Relaxed crystal structures

Li2CuUO4 (I4/mmm), relaxed in r2SCAN+U:
{"group": "I4/mmm", "cell": {"a": 4.498, "c": 8.497}, "sites": [["U", "2a", 0, 0, 0], ["Cu", "2b", 0, 0, 0.5], ["Li", "4d", 0, 0.5, 0.25], ["O", "4c", 0, 0.5, 0], ["O", "4e", 0, 0, 0.2381]]}

Li2AgUO4 (I4/mmm), relaxed in r2SCAN+U:
{"group": "I4/mmm", "cell": {"a": 4.606, "c": 9.085}, "sites": [["U", "2a", 0, 0, 0], ["Ag", "2b", 0, 0, 0.5], ["Li", "4d", 0, 0.5, 0.25], ["O", "4c", 0, 0.5, 0], ["O", "4e", 0, 0, 0.2183]]}

Li3UO4 (C2/m), relaxed in r2SCAN+U:
{"group": "C2/m", "cell": {"a": 10.233, "b": 3.438, "c": 5.192, "beta": 104.35}, "sites": [["U", "2a", 0, 0, 0], ["Li", "2d", 0, 0.5, 0.5], ["Li", "4i", 0.7461, 0, 0.2872], ["O", "4i", 0.1247, 0, 0.3708], ["O", "4i", 0.3871, 0, 0.1096]]}

Li2UO4 (R-3m), relaxed in r2SCAN+U:
{"group": "R-3m", "cell": {"a": 3.835, "c": 18.722}, "sites": [["U", "3a", 0, 0, 0], ["Li", "6c", 0, 0, 0.209], ["O", "6c", 0, 0, 0.1072], ["O", "6c", 0, 0, 0.3567]]}

Li2NiUO4 (Imm2), relaxed in r2SCAN+U:
{"group": "Imm2", "cell": {"a": 4.465, "b": 4.575, "c": 8.409}, "sites": [["Li", "2a", 0, 0, 0], ["Li", "2b", 0, 0.5, 0.2567], ["Ni", "2a", 0, 0, 0.5089], ["U", "2b", 0, 0.5, 0.7526], ["O", "2a", 0, 0, 0.2562], ["O", "2a", 0, 0, 0.7544], ["O", "2b", 0, 0.5, 0.0049], ["O", "2b", 0, 0.5, 0.5037]]}

Li2ZnUO4 (Cm), relaxed in r2SCAN+U:
{"group": "Cm", "cell": {"a": 9.575, "b": 4.547, "c": 4.683, "beta": 117.72}, "sites": [["Li", "2a", 0, 0, 0], ["Li", "2a", 0.26, 0, 0.81], ["Zn", "2a", 0.5107, 0, 0.5715], ["U", "2a", 0.7574, 0, 0.288], ["O", "2a", 0.0116, 0, 0.5571], ["O", "2a", 0.273, 0, 0.2773], ["O", "2a", 0.5039, 0, 0.0083], ["O", "2a", 0.7483, 0, 0.773]]}

Li2CuUO4 (I-4m2), relaxed in r2SCAN+U:
{"group": "I-4m2", "cell": {"a": 4.487, "c": 8.485}, "sites": [["U", "2a", 0, 0, 0], ["Li", "2b", 0, 0, 0.5], ["Cu", "2c", 0, 0.5, 0.25], ["Li", "2d", 0, 0.5, 0.75], ["O", "4e", 0, 0, 0.2419], ["O", "4f", 0, 0.5, -0.0115]]}

Li3UO4 (I4/mmm), relaxed in HSE06:
{"group": "I4/mmm", "cell": {"a": 4.464, "c": 8.356}, "sites": [["U", "2a", 0, 0, 0], ["Li", "2b", 0, 0, 0.5], ["Li", "4d", 0, 0.5, 0.25], ["O", "4c", 0, 0.5, 0], ["O", "4e", 0, 0, 0.2371]]}

Ni2UO6 (C2/m), relaxed in r2SCAN+U:
{"group": "C2/m", "cell": {"a": 5.092, "b": 8.291, "c": 4.609, "beta": 91.1}, "sites": [["Ni", "4g", 0, 0.3336, 0], ["U", "2c", 0, 0, 0.5], ["O", "4i", 0.3557, 0, 0.7728], ["O", "8j", 0.156, 0.1735, 0.2356]]}

AlUO3 (Pm-3m), relaxed in r2SCAN+U:
{"group": "Pm-3m", "cell": {"a": 3.771}, "sites": [["U", "1a", 0, 0, 0], ["Al", "1b", 0.5, 0.5, 0.5], ["O", "3c", 0, 0.5, 0.5]]}
